Relaxed point defects in Ag3Ga2As3O12 (Ia-3d)

Each is one defect in a periodic cell, named by the atoms that it adds and removes. Nearby atoms may have rearranged, and its site needn't be the most stable one. Unless it was free, the lattice is the bulk crystal's, which may come from another functional.

Ga in place of one Ag atom (Ag11As12Ga9O48, charge +2), loosely relaxed in r2SCAN:
80
Lattice="6.1713 6.1713 -6.1713 6.1713 6.1713 6.1713 6.1713 -6.1713 -6.1713" pbc="T T T"
O 12.25 0.441 -10.364
O 9.92 -1.205 -9.837
As 10.958 -0.014 -9.241
Ga 9.264 3.077 -9.207
O 13.531 2.421 -8.758
O 9.931 1.187 -8.649
As 12.326 3.043 -7.687
O 8.684 3.588 -7.368
O 6.727 -4.267 -6.652
O 8.007 -0.483 -6.748
O 12.913 4.284 -6.67
O 11.811 1.809 -6.627
As 9.253 -1.533 -6.207
Ga 6.163 0.029 -6.155
Ag 15.438 4.615 -6.175
Ga 12.335 6.122 -6.159
Ag 9.268 1.533 -6.145
As 9.275 4.601 -6.125
O 10.521 -0.509 -5.693
O 6.744 1.875 -5.639
O 14.18 6.633 -5.566
O 8.067 5.67 -5.5
O 8.703 -2.604 -4.99
O 14.858 2.554 -4.958
O 9.79 3.539 -4.892
Ag 6.134 -2.997 -4.636
As 6.158 3.123 -4.631
Ag 12.332 3.058 -4.617
O 6.66 -0.559 -4.319
O 11.671 5.563 -4.269
O 8.729 1.236 -3.608
O 4.948 2.532 -3.582
O 7.367 3.766 -3.561
O 9.345 7.273 -3.524
O 13.591 8.655 -3.545
Ga 9.185 -3.064 -3.104
Ag 4.629 -0.01 -3.073
As 7.688 -0.007 -3.073
Ag 10.801 -0.018 -3.072
Ga 7.715 6.107 -3.064
As 10.643 6.157 -3.069
Ag 13.885 6.16 -3.073
Ga 9.203 3.034 -3.041
O 4.938 -2.539 -2.559
O 11.082 2.603 -2.575
O 13.593 3.664 -2.602
O 9.376 5.013 -2.597
O 8.739 -1.244 -2.547
O 2.596 1.236 -2.526
O 6.058 5.681 -1.934
O 11.681 6.755 -1.879
O 6.663 0.543 -1.824
As 12.348 3.123 -1.551
Ag 6.132 2.967 -1.504
Ag 12.331 9.264 -1.53
O 3.686 3.652 -1.297
O 9.791 8.782 -1.261
O 8.707 2.576 -1.155
O 8.063 6.646 -0.677
O 11.743 4.383 -0.565
O 4.317 -0.524 -0.539
O 10.526 0.484 -0.442
Ag 3.121 1.552 -0.09
Ga 0.069 0.021 -0.023
Ga 6.23 6.129 0.046
As 9.27 7.717 -0.036
As 9.257 1.509 0.066
Ag 9.291 4.591 0.12
O 6.72 4.242 0.51
O 11.807 10.519 0.476
O 5.567 1.76 0.593
O 10.483 6.67 0.554
O 9.862 2.494 1.327
As 6.171 3.022 1.578
O 6.697 6.696 1.85
O 8.764 4.912 2.543
O 4.9 3.526 2.603
As 7.739 6.161 3.093
Ga 9.265 9.243 3.058
O 6.691 5.63 4.332

Ga in place of one As atom (Ag12As11Ga9O48, charge -2), relaxed in r2SCAN:
80
Lattice="6.1713 6.1713 -6.1713 6.1713 6.1713 6.1713 6.1713 -6.1713 -6.1713" pbc="T T T"
O 11.843 0.537 -10.496
As 10.799 0 -9.258
O 13.531 2.514 -8.78
O 9.757 1.239 -8.723
As 12.324 3.076 -7.726
O 8.683 3.577 -7.44
O 6.747 -4.353 -6.665
O 8.07 -0.478 -6.744
O 11.757 1.866 -6.657
O 12.929 4.309 -6.736
As 9.275 -1.532 -6.182
Ga 12.348 0.023 -6.167
Ag 9.238 1.542 -6.174
As 9.25 4.614 -6.198
Ag 15.408 4.629 -6.17
Ga 6.177 6.148 -6.177
Ga 12.349 6.141 -6.117
O 10.515 -0.494 -5.617
O 6.76 1.861 -5.607
O 8.002 5.632 -5.643
O 14.241 6.649 -5.601
O 9.771 3.554 -4.971
O 8.669 -2.518 -4.946
O 14.855 2.593 -4.905
Ag 6.192 -3.086 -4.628
As 6.154 3.096 -4.619
Ag 12.312 3.191 -4.619
O 11.944 5.555 -4.409
O 6.67 -0.528 -4.335
O 12.84 0.585 -4.304
O 9.657 7.493 -3.703
O 8.758 1.249 -3.615
O 4.915 2.53 -3.58
O 7.36 3.659 -3.564
O 15.928 4.933 -3.622
Ag 4.639 0.001 -3.086
As 7.714 0 -3.086
Ag 10.792 0 -3.087
Ga 3.081 3.08 -3.064
Ga 9.251 3.14 -3.056
Ag 7.782 6.171 -3.086
Ga 10.8 6.171 -3.086
Ag 13.817 6.172 -3.085
Ga 9.251 9.202 -3.117
O 4.915 -2.529 -2.594
O 8.758 -1.248 -2.558
O 11.124 2.485 -2.563
O 2.589 1.218 -2.504
O 13.598 3.617 -2.549
O 9.658 4.848 -2.47
O 6.67 0.528 -1.837
O 5.672 5.633 -1.849
O 11.943 6.79 -1.763
Ag 12.312 9.152 -1.555
Ag 6.192 3.085 -1.545
As 12.351 3.06 -1.53
O 8.67 2.518 -1.227
O 3.67 3.566 -1.219
O 9.77 8.789 -1.203
O 4.306 -0.525 -0.6
O 10.515 0.493 -0.557
O 11.829 4.286 -0.468
O 8.002 6.71 -0.53
Ag 9.288 4.638 -0.108
Ga 12.349 6.202 -0.055
As 9.276 1.532 0.008
As 9.251 7.727 0.025
Ag 3.116 1.533 0.105
O 5.658 1.885 0.466
O 6.747 4.353 0.493
O 11.758 10.476 0.482
O 10.477 6.696 0.6
O 9.842 2.604 1.216
As 6.18 3.111 1.528
O 7.427 2.554 2.547
O 8.76 4.953 2.502
O 4.952 3.686 2.561
Ga 9.253 3.091 3.061
As 7.715 6.171 3.085
O 6.669 5.586 4.303

Ga in place of one As atom (Ag12As11Ga9O48, charge -1, atomic moments summing to 0.9 μB), loosely relaxed in r2SCAN:
80
Lattice="6.1713 6.1713 -6.1713 6.1713 6.1713 6.1713 6.1713 -6.1713 -6.1713" pbc="T T T"
O 11.867 0.532 -10.48
As 10.797 0 -9.258
O 13.525 2.504 -8.782
O 9.723 1.221 -8.73
As 12.322 3.069 -7.721
O 8.691 3.581 -7.423
O 8.078 -0.474 -6.758
O 6.739 -4.337 -6.668
O 11.752 1.855 -6.658
O 12.933 4.294 -6.719
As 9.278 -1.536 -6.188
Ga 12.348 0.013 -6.162
As 9.251 4.619 -6.183
Ag 15.424 4.624 -6.194
Ag 9.254 1.547 -6.149
Ga 12.371 6.133 -6.123
O 10.516 -0.503 -5.617
O 6.762 1.877 -5.624
O 8.003 5.647 -5.643
O 14.249 6.645 -5.587
O 8.664 -2.53 -4.959
O 14.863 2.59 -4.922
O 9.782 3.578 -4.941
Ag 6.175 -3.062 -4.633
As 6.151 3.102 -4.622
Ag 12.31 3.166 -4.625
O 12.016 5.551 -4.361
O 6.671 -0.521 -4.339
O 12.835 0.585 -4.303
O 9.599 7.452 -3.702
O 8.755 1.252 -3.61
O 4.913 2.531 -3.588
O 7.354 3.668 -3.561
O 15.894 4.951 -3.614
O 13.596 8.726 -3.609
Ag 4.636 0 -3.087
As 7.714 0 -3.086
Ag 10.789 0 -3.087
Ga 3.08 3.074 -3.073
Ag 7.799 6.171 -3.087
Ga 10.799 6.171 -3.086
Ag 13.789 6.171 -3.086
Ga 9.232 9.207 -3.126
Ga 9.233 3.136 -3.047
O 4.913 -2.531 -2.585
O 8.756 -1.252 -2.562
O 11.109 2.531 -2.57
O 13.597 3.617 -2.564
O 2.592 1.217 -2.506
O 9.599 4.89 -2.47
O 5.697 5.638 -1.865
O 6.671 0.521 -1.834
O 12.016 6.792 -1.812
Ag 6.175 3.062 -1.54
As 12.351 3.074 -1.536
Ag 12.31 9.176 -1.548
O 8.664 2.53 -1.214
O 3.674 3.568 -1.229
O 9.781 8.764 -1.232
O 4.325 -0.521 -0.552
O 10.516 0.502 -0.556
O 11.823 4.317 -0.495
O 8.004 6.695 -0.531
Ag 9.292 4.632 -0.082
As 9.278 1.536 0.015
Ga 12.372 6.21 -0.05
As 9.251 7.723 0.009
Ga 12.347 12.329 -0.012
Ag 3.121 1.539 0.081
O 5.651 1.854 0.492
O 6.739 4.337 0.495
O 11.752 10.487 0.485
O 10.497 6.692 0.55
O 9.845 2.603 1.227
As 6.179 3.097 1.533
O 8.763 4.955 2.503
O 4.937 3.641 2.568
Ga 9.251 3.098 3.071
As 7.713 6.171 3.085
O 6.664 5.586 4.301

As in place of one O atom (Ag12As13Ga8O47, charge +1), loosely relaxed in r2SCAN:
80
Lattice="6.1713 6.1713 -6.1713 6.1713 6.1713 6.1713 6.1713 -6.1713 -6.1713" pbc="T T T"
O 11.798 0.523 -10.527
As 10.746 -0.052 -9.318
Ga 9.284 3.051 -9.259
O 13.62 2.606 -8.794
O 9.741 1.187 -8.725
As 12.348 3.137 -7.791
O 8.741 3.526 -7.377
O 11.772 1.855 -6.862
O 8.036 -0.492 -6.752
O 6.728 -4.358 -6.663
O 12.906 4.352 -6.707
As 9.242 -1.543 -6.156
Ga 6.207 -0.011 -6.163
Ag 9.317 1.534 -6.158
As 9.272 4.61 -6.167
Ag 15.373 4.552 -6.052
O 6.738 1.83 -5.651
O 10.505 -0.523 -5.621
O 8.011 5.634 -5.643
O 14.174 6.645 -5.625
O 8.703 -2.58 -4.919
O 9.82 3.604 -4.895
Ag 6.19 -3.138 -4.646
As 6.142 3.066 -4.639
Ag 12.24 3.594 -4.594
As 12.746 1.242 -4.44
O 6.766 -0.576 -4.328
O 11.829 5.778 -4.314
O 4.851 2.5 -3.67
O 15.856 4.873 -3.669
O 8.85 1.234 -3.647
O 7.364 3.611 -3.575
O 9.738 7.463 -3.567
O 13.588 8.692 -3.587
Ag 4.717 -0.023 -3.156
Ag 7.692 6.2 -3.226
Ga 9.277 -3.03 -3.064
As 7.781 0.016 -3.096
Ag 10.892 -0.021 -3.135
Ga 9.223 3.097 -3.054
Ag 13.86 6.183 -3.05
Ga 3.093 3.04 -2.96
As 10.776 6.221 -3.041
O 4.951 -2.495 -2.676
O 8.866 -1.177 -2.516
O 13.578 3.599 -2.548
O 9.773 4.949 -2.528
O 11.026 2.519 -2.446
O 2.801 1.204 -2.287
O 5.639 5.501 -1.959
O 6.705 0.582 -1.895
O 11.825 6.766 -1.815
Ag 6.141 3.053 -1.561
As 12.324 3.063 -1.5
Ag 12.396 9.236 -1.535
O 8.631 2.565 -1.227
O 3.674 3.601 -1.199
O 9.775 8.817 -1.131
O 8.08 6.55 -0.809
O 10.453 0.441 -0.577
O 4.344 -0.534 -0.547
O 11.811 4.325 -0.475
Ga 6.156 6.074 -0.226
Ga 6.171 0.079 -0.056
As 9.243 7.57 -0.104
As 9.241 1.511 -0.026
Ga 12.309 12.309 -0.013
Ag 3.084 1.533 0.13
Ag 9.292 4.565 0.065
O 5.601 1.906 0.47
O 6.795 4.341 0.536
O 10.498 6.616 0.533
O 11.758 10.467 0.488
O 9.815 2.534 1.216
O 8.443 8.318 1.274
As 6.196 3.102 1.543
O 4.967 3.676 2.598
O 8.848 4.919 2.643
As 7.879 6.193 3.245
O 6.653 5.587 4.324

As in place of one O atom (Ag12As13Ga8O47, charge +3), loosely relaxed in r2SCAN:
80
Lattice="6.1713 6.1713 -6.1713 6.1713 6.1713 6.1713 6.1713 -6.1713 -6.1713" pbc="T T T"
O 11.799 0.553 -10.552
As 10.718 -0.034 -9.378
O 13.61 2.551 -8.757
O 9.751 1.207 -8.734
As 12.342 3.087 -7.754
O 8.745 3.567 -7.393
O 7.993 -0.53 -6.776
O 11.734 1.799 -6.826
O 6.765 -4.364 -6.668
O 12.877 4.257 -6.599
Ga 12.174 -0.121 -6.507
Ga 6.181 -0.027 -6.162
Ag 9.187 1.549 -6.207
As 9.292 4.618 -6.161
As 9.219 -1.529 -6.142
Ag 15.406 4.563 -6.112
O 6.703 1.818 -5.664
O 10.458 -0.454 -5.63
O 8.032 5.629 -5.613
O 14.203 6.636 -5.628
O 8.677 -2.565 -4.912
O 9.854 3.566 -4.921
Ag 6.18 -3.123 -4.635
As 6.14 3.064 -4.646
As 12.908 1.269 -4.487
Ag 12.225 3.598 -4.497
O 6.727 -0.58 -4.317
O 11.847 5.729 -4.307
O 8.847 1.199 -3.652
O 4.851 2.505 -3.664
O 15.817 4.893 -3.698
O 7.369 3.592 -3.583
O 9.745 7.447 -3.582
Ag 10.914 -0.023 -3.156
Ag 7.697 6.184 -3.19
Ga 3.122 -3.082 -3.095
Ga 9.259 -3.044 -3.067
Ag 4.731 -0.001 -3.13
As 7.777 -0.013 -3.093
Ga 9.217 3.064 -3.094
As 10.773 6.202 -3.041
Ag 13.854 6.276 -3.039
Ga 3.168 3.099 -2.909
O 4.965 -2.496 -2.633
O 11.141 2.499 -2.611
O 13.59 3.519 -2.617
O 9.763 4.926 -2.55
O 8.842 -1.212 -2.497
O 2.876 1.231 -2.244
O 5.62 5.467 -2.046
O 6.707 0.541 -1.877
O 11.814 6.751 -1.816
Ag 6.201 3.036 -1.551
As 12.349 3.038 -1.501
Ag 12.392 9.234 -1.536
O 8.694 2.569 -1.25
O 3.706 3.628 -1.164
O 9.767 8.77 -1.126
O 7.98 6.528 -0.689
O 10.491 0.483 -0.622
O 4.357 -0.504 -0.522
O 11.783 4.295 -0.521
As 9.231 7.539 -0.107
Ga 6.193 0.08 -0.043
As 9.266 1.512 -0.026
Ag 9.247 4.544 0.024
Ga 12.323 12.299 0.004
Ag 3.111 1.541 0.165
O 5.648 1.942 0.476
O 10.459 6.573 0.539
O 11.75 10.471 0.494
O 6.724 4.469 0.585
O 9.82 2.554 1.213
O 8.422 8.317 1.273
As 6.178 3.159 1.556
O 7.423 2.604 2.576
O 4.934 3.693 2.606
O 8.869 5.002 2.636
As 7.919 6.236 3.338
O 6.675 5.593 4.343

As in place of one O atom (Ag12As13Ga8O47, charge -1), loosely relaxed in r2SCAN:
80
Lattice="6.1713 6.1713 -6.1713 6.1713 6.1713 6.1713 6.1713 -6.1713 -6.1713" pbc="T T T"
O 11.833 0.555 -10.502
As 10.776 -0.025 -9.293
Ga 9.262 3.087 -9.248
O 9.729 1.203 -8.753
O 13.596 2.564 -8.826
As 12.326 3.12 -7.821
O 8.785 3.483 -7.334
O 11.696 1.838 -6.958
O 7.989 -0.504 -6.796
O 12.908 4.343 -6.769
O 6.73 -4.331 -6.668
As 9.182 -1.601 -6.241
Ga 6.196 0.022 -6.184
Ag 9.351 1.487 -6.082
As 9.28 4.589 -6.129
Ag 15.416 4.621 -6.145
Ga 6.212 6.153 -6.149
O 10.429 -0.606 -5.737
O 6.768 1.864 -5.679
O 14.174 6.656 -5.628
O 8.074 5.626 -5.502
O 8.641 -2.618 -4.976
O 9.866 3.584 -4.877
Ag 6.152 -3.112 -4.66
Ag 12.449 3.44 -4.655
As 6.201 3.081 -4.621
O 6.723 -0.55 -4.345
As 12.334 1.038 -4.257
O 11.831 5.665 -4.327
O 15.915 4.897 -3.65
O 9.751 7.42 -3.663
O 8.753 1.268 -3.632
O 4.984 2.506 -3.578
O 7.421 3.658 -3.577
O 13.577 8.68 -3.586
Ag 4.661 -0.027 -3.161
Ga 9.247 -3.082 -3.127
As 7.729 0.028 -3.102
Ga 3.105 3.008 -3.069
Ag 7.704 6.21 -3.098
As 10.786 6.2 -3.078
Ag 13.877 6.156 -3.098
Ga 9.249 3.109 -3.046
Ag 10.794 -0.208 -2.889
O 4.94 -2.466 -2.707
O 8.754 -1.225 -2.538
O 13.592 3.645 -2.504
O 9.744 4.984 -2.508
O 2.753 1.193 -2.404
O 10.981 2.62 -2.353
O 6.665 0.569 -1.88
O 5.671 5.53 -1.929
O 11.844 6.765 -1.868
Ag 6.144 3.054 -1.547
As 12.328 3.113 -1.491
Ag 12.373 9.282 -1.543
O 3.63 3.52 -1.264
O 9.838 8.802 -1.265
O 8.607 2.574 -1.216
O 8.095 6.687 -0.661
O 4.334 -0.552 -0.553
O 10.476 0.477 -0.524
O 11.802 4.36 -0.441
Ga 6.135 6.108 -0.151
As 9.302 7.719 -0.051
Ga 6.163 0.027 -0.05
Ag 3.086 1.5 0.025
As 9.237 1.539 -0.012
Ag 9.265 4.639 0.047
O 5.597 1.841 0.485
O 6.772 4.273 0.476
O 10.534 6.682 0.524
O 11.786 10.487 0.534
O 9.799 2.578 1.217
O 8.816 8.746 1.221
As 6.185 3.069 1.526
O 4.931 3.595 2.555
O 8.801 4.912 2.599
As 7.777 6.177 3.194
O 6.902 5.482 4.529

As in place of one O atom (Ag12As13Ga8O47, charge +2, atomic moments summing to 0.8 μB), loosely relaxed in r2SCAN:
80
Lattice="6.1713 6.1713 -6.1713 6.1713 6.1713 6.1713 6.1713 -6.1713 -6.1713" pbc="T T T"
O 11.788 0.544 -10.547
As 10.724 -0.036 -9.354
Ga 9.291 3.078 -9.261
O 13.615 2.579 -8.771
O 9.748 1.205 -8.724
As 12.346 3.111 -7.766
O 8.74 3.555 -7.387
O 8.014 -0.517 -6.764
O 11.755 1.823 -6.836
O 6.747 -4.362 -6.666
O 12.886 4.295 -6.637
Ga 6.191 -0.022 -6.161
Ag 9.231 1.545 -6.184
As 9.283 4.616 -6.164
As 9.235 -1.528 -6.138
Ag 15.392 4.549 -6.073
O 6.709 1.823 -5.658
O 10.488 -0.477 -5.626
O 8.02 5.631 -5.63
O 14.193 6.639 -5.623
O 8.691 -2.56 -4.904
O 9.834 3.583 -4.909
Ag 6.188 -3.125 -4.637
As 6.133 3.064 -4.642
As 12.871 1.229 -4.479
Ag 12.213 3.574 -4.527
O 6.756 -0.576 -4.323
O 11.838 5.74 -4.313
O 4.835 2.507 -3.672
O 15.827 4.888 -3.677
O 8.853 1.217 -3.646
O 7.361 3.595 -3.579
O 9.752 7.457 -3.573
O 13.594 8.744 -3.595
Ag 10.908 -0.017 -3.151
Ag 7.693 6.194 -3.229
Ga 9.268 -3.037 -3.061
Ag 4.73 -0.009 -3.147
As 7.784 0.001 -3.09
Ga 9.219 3.082 -3.072
As 10.777 6.207 -3.044
Ag 13.855 6.242 -3.043
Ga 3.139 3.084 -2.903
O 4.959 -2.492 -2.644
O 11.101 2.515 -2.555
O 13.585 3.557 -2.589
O 8.855 -1.196 -2.496
O 9.768 4.937 -2.54
O 2.833 1.232 -2.258
O 5.619 5.479 -2.013
O 6.717 0.56 -1.877
O 11.824 6.752 -1.818
Ag 6.179 3.039 -1.556
As 12.34 3.05 -1.5
Ag 12.393 9.232 -1.537
O 8.674 2.568 -1.237
O 3.699 3.615 -1.163
O 9.776 8.785 -1.134
O 8.023 6.524 -0.784
O 10.476 0.467 -0.611
O 4.35 -0.515 -0.534
O 11.795 4.306 -0.499
Ga 6.071 6.063 -0.306
As 9.227 7.539 -0.13
Ga 6.186 0.075 -0.046
As 9.256 1.508 -0.024
Ga 12.312 12.303 -0.003
Ag 9.262 4.551 0.06
Ag 3.099 1.541 0.162
O 5.633 1.923 0.479
O 10.47 6.592 0.527
O 11.749 10.47 0.492
O 6.755 4.416 0.556
O 9.823 2.538 1.219
O 8.403 8.294 1.243
As 6.188 3.139 1.547
O 4.952 3.693 2.599
O 8.851 4.966 2.641
As 7.906 6.219 3.307
O 6.666 5.593 4.338

As in place of one Ag atom (Ag11As13Ga8O48, charge +2), loosely relaxed in r2SCAN:
80
Lattice="6.1713 6.1713 -6.1713 6.1713 6.1713 6.1713 6.1713 -6.1713 -6.1713" pbc="T T T"
O 12.023 0.399 -10.472
As 10.832 -0.033 -9.25
O 13.536 2.504 -8.799
O 9.827 1.214 -8.705
As 12.326 3.055 -7.725
O 8.646 3.618 -7.369
O 6.719 -4.291 -6.652
O 7.995 -0.488 -6.742
O 11.791 1.815 -6.68
O 12.874 4.301 -6.685
As 9.243 -1.535 -6.202
Ag 9.265 1.523 -6.202
Ag 15.378 4.615 -6.214
Ga 12.342 6.143 -6.173
As 9.304 4.57 -6.133
O 10.498 -0.504 -5.673
O 6.762 1.894 -5.641
O 14.172 6.668 -5.602
O 8.045 5.63 -5.415
O 8.686 -2.596 -4.984
O 14.876 2.574 -4.96
O 9.815 3.506 -4.914
As 6.108 3.131 -4.687
Ag 6.135 -3.016 -4.633
Ag 12.374 3.042 -4.644
O 6.652 -0.553 -4.325
O 12.832 0.528 -4.317
O 11.786 5.561 -4.313
O 15.963 4.949 -3.697
O 9.592 7.335 -3.672
O 8.687 1.271 -3.637
O 4.962 2.567 -3.579
O 7.373 3.845 -3.623
O 13.582 8.688 -3.578
As 7.725 5.789 -3.47
Ga 9.203 -3.084 -3.115
Ag 4.619 0 -3.091
As 7.683 -0.001 -3.084
Ag 10.792 -0.043 -3.137
Ga 15.408 3.093 -3.117
As 10.756 6.194 -3.126
Ag 13.878 6.182 -3.082
Ga 9.316 2.984 -3.038
O 9.54 4.976 -2.709
O 4.901 -2.525 -2.56
O 8.749 -1.224 -2.561
O 11.128 2.535 -2.586
O 13.577 3.666 -2.594
O 2.586 1.248 -2.538
O 5.814 5.586 -1.929
O 11.753 6.734 -1.877
O 6.649 0.554 -1.843
Ag 12.318 9.238 -1.567
Ag 6.127 2.99 -1.523
As 12.355 3.113 -1.544
O 3.649 3.634 -1.289
O 9.791 8.753 -1.275
O 8.687 2.613 -1.212
O 10.449 0.506 -0.566
O 11.729 4.353 -0.555
O 8.047 6.631 -0.59
O 4.279 -0.493 -0.526
Ga 12.259 0.055 -0.099
Ag 3.105 1.566 -0.1
As 9.224 1.546 0.017
Ga 6.203 6.144 -0.011
Ga 12.331 6.181 0.01
As 9.254 7.707 -0.036
Ag 9.274 4.629 0.075
O 11.77 10.521 0.422
O 5.583 1.798 0.549
O 6.721 4.275 0.483
O 10.509 6.702 0.553
O 9.847 2.538 1.257
As 6.164 3.059 1.546
O 8.754 4.935 2.534
O 4.91 3.589 2.579
Ga 9.25 3.095 3.089
As 7.724 6.177 3.081
O 6.719 5.626 4.355

One Ag vacancy (Ag23As24Ga16O96, charge -1), relaxed in r2SCAN:
159
Lattice="0 0 -12.3425 0 12.3425 0 12.3425 0 0" pbc="T T T"
Ag 3.075 1.534 -12.308
Ag 9.253 4.626 -12.341
Ga 0.001 6.17 -12.338
Ga 6.17 6.171 -12.339
Ag 3.078 7.715 -12.335
As 9.255 7.717 -12.339
Ag 9.27 10.804 -12.325
Ga 0.022 12.336 -12.294
Ga 6.159 12.341 -12.327
O 8.021 0.498 -11.783
O 5.62 1.859 -11.849
O 6.726 4.321 -11.837
O 4.318 5.672 -11.793
O 10.484 6.668 -11.787
O 0.551 8.016 -11.849
O 11.785 10.478 -11.847
O 1.86 11.84 -11.799
O 9.807 2.592 -11.116
O 2.521 3.596 -11.109
O 8.693 8.759 -11.108
O 3.642 9.752 -11.121
Ag 0.01 3.051 -10.791
As 6.167 3.085 -10.792
As 0.004 9.252 -10.795
Ag 6.158 9.274 -10.795
O 11.867 0.58 -10.502
O 0.506 5.616 -10.49
O 6.675 6.731 -10.489
O 5.635 11.797 -10.483
O 3.56 1.246 -9.836
O 7.406 2.527 -9.754
O 4.929 3.642 -9.758
O 8.76 4.935 -9.811
O 2.593 7.411 -9.809
O 11.101 8.684 -9.766
O 1.225 9.8 -9.76
O 9.791 11.117 -9.801
As 4.551 0 -9.257
Ag 7.713 0.001 -9.257
As 10.876 0.001 -9.257
Ga 3.063 3.038 -9.251
Ga 9.268 3.07 -9.255
As 1.555 6.172 -9.257
Ag 4.629 6.172 -9.256
As 7.72 6.172 -9.257
Ag 10.807 6.172 -9.257
Ga 3.063 9.306 -9.263
Ga 9.268 9.273 -9.258
O 1.225 2.543 -8.755
O 4.93 8.702 -8.756
O 7.406 9.817 -8.759
O 9.792 1.227 -8.712
O 11.101 3.66 -8.748
O 2.593 4.933 -8.705
O 8.76 7.408 -8.703
O 3.56 11.097 -8.677
O 5.635 0.545 -8.031
O 6.675 5.613 -8.024
O 0.506 6.729 -8.024
O 11.867 11.764 -8.011
As 0.004 3.092 -7.719
Ag 6.157 3.069 -7.718
Ag 0.011 9.294 -7.723
As 6.167 9.259 -7.721
O 3.642 2.591 -7.392
O 8.694 3.584 -7.405
O 2.521 8.747 -7.405
O 9.808 9.751 -7.398
O 1.86 0.503 -6.714
O 11.785 1.866 -6.666
O 0.551 4.327 -6.665
O 10.485 5.676 -6.726
O 4.318 6.671 -6.72
O 6.725 8.023 -6.676
O 5.619 10.485 -6.664
O 8.021 11.845 -6.73
Ga 0.022 0.007 -6.219
Ga 6.159 0.002 -6.187
As 3.081 1.539 -6.166
Ag 9.27 1.539 -6.188
Ag 3.079 4.628 -6.178
As 9.255 4.626 -6.175
Ga 0.001 6.173 -6.176
Ga 6.17 6.172 -6.174
As 3.082 7.719 -6.169
Ag 9.252 7.718 -6.173
Ag 3.074 10.809 -6.206
As 9.261 10.808 -6.172
O 6.734 1.852 -5.674
O 5.616 4.32 -5.671
O 11.785 8.022 -5.676
O 0.564 10.491 -5.661
O 4.326 0.51 -5.597
O 8.022 5.671 -5.615
O 1.852 6.672 -5.607
O 10.498 11.843 -5.615
O 2.534 2.593 -4.93
O 9.811 3.586 -4.938
O 3.642 8.762 -4.936
O 8.702 9.763 -4.936
Ag 0.007 3.079 -4.63
As 6.172 3.083 -4.632
As 0.002 9.255 -4.633
Ag 6.175 9.259 -4.631
O 0.492 0.553 -4.324
O 11.839 5.615 -4.32
O 5.674 6.728 -4.318
O 6.667 11.789 -4.322
O 8.752 1.233 -3.645
O 4.943 2.531 -3.582
O 7.405 3.642 -3.587
O 3.589 4.937 -3.642
O 9.753 7.404 -3.642
O 1.233 8.693 -3.586
O 11.109 9.806 -3.585
O 2.579 11.11 -3.642
As 1.53 0 -3.085
Ag 4.621 0 -3.085
As 7.707 0 -3.086
Ag 10.799 0 -3.085
Ga 3.084 3.081 -3.084
Ga 9.258 3.082 -3.085
Ag 1.542 6.172 -3.086
As 4.63 6.171 -3.085
Ag 7.714 6.172 -3.085
As 10.798 6.171 -3.086
Ga 3.084 9.262 -3.087
Ga 9.257 9.26 -3.086
O 11.11 2.536 -2.586
O 1.233 3.65 -2.585
O 7.405 8.701 -2.584
O 4.943 9.812 -2.589
O 2.579 1.233 -2.53
O 9.753 4.938 -2.529
O 3.589 7.406 -2.529
O 8.752 11.11 -2.526
O 5.675 5.614 -1.852
O 11.839 6.727 -1.852
O 6.668 0.554 -1.849
O 0.492 11.791 -1.847
As 0.002 3.087 -1.538
Ag 6.175 3.084 -1.54
Ag 0.006 9.264 -1.542
As 6.172 9.26 -1.539
O 8.702 2.58 -1.235
O 3.643 3.581 -1.235
O 9.811 8.757 -1.233
O 2.535 9.75 -1.241
O 10.498 0.501 -0.556
O 1.852 5.672 -0.564
O 8.022 6.672 -0.555
O 4.326 11.834 -0.574
O 0.563 1.851 -0.51
O 11.785 4.32 -0.495
O 5.615 8.023 -0.5
O 6.733 10.491 -0.497
As 9.26 1.535 0.001
As 3.082 4.625 -0.002
As 3.082 10.805 -0.005
